Relaxed surfaces of GeHf3O8 (I-42m)

Miller indices refer to the conventional cell with roughly a = 5.0 Å, c = 10.5 Å. A slab's termination, or an adsorbate's site, needn't be the most stable one. Unless it was free, the lattice is the bulk crystal's, which may come from another functional.

A (001) slab (2 Ge, 6 Hf and 16 O atoms), relaxed in r2SCAN with the first 8 atoms held:
24
Lattice="4.9841 0 0 0 4.9841 0 0 0 24.6973" pbc="T T F"
Hf 2.492 0 11.036
Hf 0 2.492 11.036
O 0.98 0.98 11.977
O 4.004 4.004 11.977
O 3.562 1.422 12.721
O 1.422 3.562 12.721
Hf 0 0 13.647
Ge 2.492 2.492 13.647
O 3.816 1.168 7.552
O 1.168 3.816 7.552
Ge 0 0 8.235
Hf 2.492 2.492 8.498
O 1.075 1.075 9.215
O 3.909 3.909 9.215
O 3.448 1.536 10.156
O 1.536 3.448 10.156
O 1.41 1.41 14.537
O 3.575 3.575 14.537
O 3.979 1.005 15.37
O 1.005 3.979 15.37
Hf 2.492 0 16.256
Hf 0 2.492 16.256
O 1.341 1.341 17.197
O 3.643 3.643 17.197

A (100) slab (5 Ge, 15 Hf and 40 O atoms), relaxed in r2SCAN:
60
Lattice="4.9841 0 0 0 10.4411 0 0 0 27.1091" pbc="T T F"
O 3.738 4.057 7.523
O 1.247 6.384 7.523
O 3.95 1.148 7.683
O 1.035 9.293 7.683
Ge 0 0 8.524
Hf 0 5.221 8.53
Hf 2.861 2.639 8.566
Hf 2.123 7.802 8.566
O 1.047 3.539 9.267
O 3.937 6.903 9.267
O 1.152 0.918 9.564
O 3.832 9.523 9.564
O 3.628 4.26 10.069
O 1.356 6.181 10.069
O 3.539 1.731 10.203
O 1.445 8.71 10.203
Hf 2.492 0 11.029
Hf 0.097 2.691 11.031
Ge 2.492 5.221 11.038
Hf 4.887 7.75 11.031
O 1.505 1.667 12.016
O 1.386 4.287 12.045
O 3.598 6.154 12.045
O 3.479 8.774 12.016
O 3.881 0.921 12.521
O 1.103 9.52 12.521
O 4.004 3.551 12.605
O 0.98 6.891 12.605
Ge 0 0 13.555
Hf 2.492 2.538 13.555
Hf 0 5.221 13.555
Hf 2.492 7.903 13.555
O 0.98 3.551 14.504
O 4.004 6.891 14.504
O 1.103 0.921 14.588
O 3.881 9.52 14.588
O 3.479 1.667 15.093
O 3.598 4.287 15.064
O 1.386 6.154 15.064
O 1.505 8.774 15.093
Hf 2.492 0 16.08
Hf 4.887 2.691 16.078
Ge 2.492 5.221 16.071
Hf 0.097 7.75 16.078
O 1.445 1.731 16.906
O 3.539 8.71 16.906
O 1.356 4.26 17.04
O 3.628 6.181 17.04
O 3.832 0.918 17.545
O 1.152 9.523 17.545
O 3.937 3.539 17.842
O 1.047 6.903 17.842
Hf 2.123 2.639 18.543
Hf 2.861 7.802 18.543
Ge 0 0 18.585
Hf 0 5.221 18.579
O 1.035 1.148 19.426
O 3.95 9.293 19.426
O 1.247 4.057 19.586
O 3.738 6.384 19.586

A (112) slab (4 Ge, 12 Hf and 32 O atoms), relaxed in r2SCAN with the first 20 atoms held:
48
Lattice="6.2988 0 0 0 7.0486 0 0 0 25.8455" pbc="T T F"
O 1.615 0 10.833
O 5.531 1.514 11.051
O 5.531 5.535 11.051
Ge 0 0 11.569
Hf 3.149 1.762 11.569
Hf 0 3.524 11.569
Hf 3.149 5.286 11.569
O 4.139 3.524 11.784
O 3.718 0 12.407
O 1.384 2.138 12.504
O 1.384 4.91 12.504
O 6.219 0 13.342
O 5.941 3.524 13.754
O 3.559 2.011 13.972
O 3.559 5.038 13.972
Hf 4.327 0 14.49
Hf 1.177 1.762 14.49
Ge 4.327 3.524 14.49
Hf 1.177 5.286 14.49
O 2.167 0 14.705
O 3.659 0.464 7.476
O 3.735 3.643 7.948
O 1.194 2.065 8.105
O 1.162 5.09 8.126
Hf 2.029 0.118 8.621
Hf 4.953 1.693 8.554
Ge 2.022 3.584 8.571
O 6.068 0.012 8.673
Hf 5.159 5.208 8.782
O 5.695 3.477 9.522
O 3.328 1.468 9.648
O 3.427 5.782 9.589
O 1.915 3.618 10.387
O 5.674 1.39 15.407
O 1.755 3.602 15.406
O 5.792 5.635 15.494
O 4.281 3.46 16.26
O 3.968 6.851 16.553
O 1.431 1.546 16.771
O 1.639 5.737 17.344
Ge 2.488 0.273 17.381
Hf 5.484 1.793 17.398
Hf 2.415 3.6 17.447
Hf 5.48 5.368 17.528
O 0.258 3.538 17.932
O 3.412 1.717 18.199
O 5.864 0.113 18.326
O 3.842 4.622 18.41

A (111) slab (7 Ge, 21 Hf and 56 O atoms), relaxed in r2SCAN with the first 31 atoms held:
84
Lattice="7.0486 0 0 -3.5243 11.0198 0 0 0 26.8058" pbc="T T F"
O 3.524 5.34 11.196
O 1.386 0.455 11.669
O 5.663 0.455 11.669
O 0 5.181 11.667
O 3.524 7.867 11.915
Hf -1.762 6.856 11.97
Hf 1.762 6.856 11.97
O 1.514 2.942 12.509
O 5.535 2.942 12.509
O 0 7.627 12.627
Ge 0 3.819 12.805
Hf 3.524 3.819 12.805
O 0 10.286 12.866
O 2.138 5.401 13.339
O 4.91 5.401 13.339
O 3.524 10.127 13.336
Hf 1.762 0.782 13.64
Hf 5.286 0.782 13.64
O 3.524 1.794 13.584
O -2.011 7.888 14.178
O 2.011 7.888 14.178
O 0 1.553 14.297
O 0 4.213 14.535
Hf 0 8.766 14.475
Ge 3.524 8.766 14.475
O 3.524 4.054 15.006
O -1.386 10.348 15.009
O 1.386 10.348 15.009
Hf -1.762 5.729 15.309
Hf 1.762 5.729 15.309
O 0 6.74 15.254
O -1.938 9.666 7.296
O 2.087 9.737 7.483
O -0.336 6.104 7.812
Ge 3.669 10.226 8.102
Hf 0.02 10.878 8.064
O 2.111 1.193 8.224
O 4.891 1.264 8.255
O 3.471 6.38 8.343
Hf -1.6 7.51 8.353
O 0.03 8.739 8.536
Hf 1.868 7.92 8.791
O 1.95 4.038 9.195
O 5.014 4.054 9.235
O 3.678 8.745 9.255
Ge 3.474 4.91 9.441
O 0.045 0.243 9.518
Hf -0.059 4.899 9.5
O -1.376 6.548 10.032
O 1.333 6.479 10.01
O 3.524 0.067 10.056
Hf 1.754 1.864 10.073
Hf 5.237 1.862 10.112
O -0.028 2.843 10.059
O 1.55 8.945 10.751
O 3.494 2.581 10.877
O -1.522 8.966 11.014
Ge 0.01 9.76 11.21
Hf 3.598 9.918 11.232
O 5.057 1.847 15.874
O 2.028 1.873 15.912
O 3.547 6.521 15.92
Hf 0.013 2.693 16.087
O 3.555 9.256 16.165
Ge 3.555 2.747 16.265
O -1.346 4.264 16.668
O -0.041 9.005 16.663
O 1.25 4.349 16.847
Hf -1.695 10.708 16.981
Hf 1.753 10.684 17.014
O 0.031 0.805 17.188
O 1.538 6.894 17.195
O -1.663 6.686 17.527
O 3.532 0.397 17.647
Hf 3.35 7.788 17.714
O 3.646 3.351 17.917
Ge -0.511 8.004 18.053
O 2.253 9.312 18.338
Hf 4.927 4.819 18.44
O -1.93 9.099 18.372
Hf 1.244 5.509 18.592
O 3.227 5.984 19.008
O -0.405 4.49 19.275
O 0.272 7.181 19.352

A (110) slab (6 Ge, 18 Hf and 48 O atoms), relaxed in r2SCAN:
72
Lattice="7.0486 0 0 0 10.4411 0 0 0 25.573" pbc="T T F"
O 1.49 1.275 7.567
O 5.558 1.275 7.567
O 2.107 8.972 7.655
O 4.942 8.972 7.655
Hf 3.524 10.25 7.931
Ge 0 0.589 8.217
O 3.524 4.088 8.718
O 0 7.027 8.747
Hf 1.89 2.833 9.026
Hf 5.159 2.833 9.026
O 3.524 1.578 9.106
O 0 4.087 9.155
O 0 9.609 9.231
O 3.524 6.84 9.325
Hf 1.695 7.873 9.284
Hf 5.354 7.873 9.284
O 0 1.646 9.708
O 3.524 9.452 9.804
Ge 0 5.091 10.665
Hf 3.524 5.237 10.739
O 1.523 5.99 10.684
O 5.526 5.99 10.684
O 2.146 3.444 10.856
O 4.903 3.444 10.856
O 1.361 8.68 11.154
O 5.688 8.68 11.154
Hf 0 10.356 11.314
Ge 3.524 10.364 11.317
O 2 0.795 11.365
O 5.048 0.795 11.365
O 3.524 6.869 12.197
O 0 4.235 12.268
O 0 1.625 12.571
Hf 1.801 2.559 12.662
Hf 5.248 2.559 12.662
O 3.524 4.186 12.782
O 3.524 9.407 12.791
Hf 1.801 7.78 12.911
Hf 5.248 7.78 12.911
O 0 6.845 13.002
O 0 9.455 13.305
O 3.524 1.648 13.376
O 2 6.016 14.208
O 5.048 6.016 14.208
Hf 0 5.136 14.259
Ge 3.524 5.143 14.256
O 1.361 3.459 14.419
O 5.688 3.459 14.419
O 2.146 8.665 14.717
O 4.903 8.665 14.717
Hf 3.524 0.017 14.834
O 1.523 0.769 14.889
O 5.526 0.769 14.889
Ge 0 10.312 14.908
O 3.524 4.232 15.769
O 0 6.866 15.865
O 3.524 1.62 16.248
Hf 1.695 2.653 16.289
Hf 5.354 2.653 16.289
O 0 4.388 16.342
O 0 9.308 16.418
O 3.524 6.799 16.467
Hf 1.89 8.054 16.547
Hf 5.159 8.054 16.547
O 0 1.806 16.826
O 3.524 9.308 16.855
Ge 0 5.809 17.356
Hf 3.524 5.029 17.642
O 2.107 3.751 17.918
O 4.942 3.751 17.918
O 1.49 6.496 18.006
O 5.558 6.496 18.006
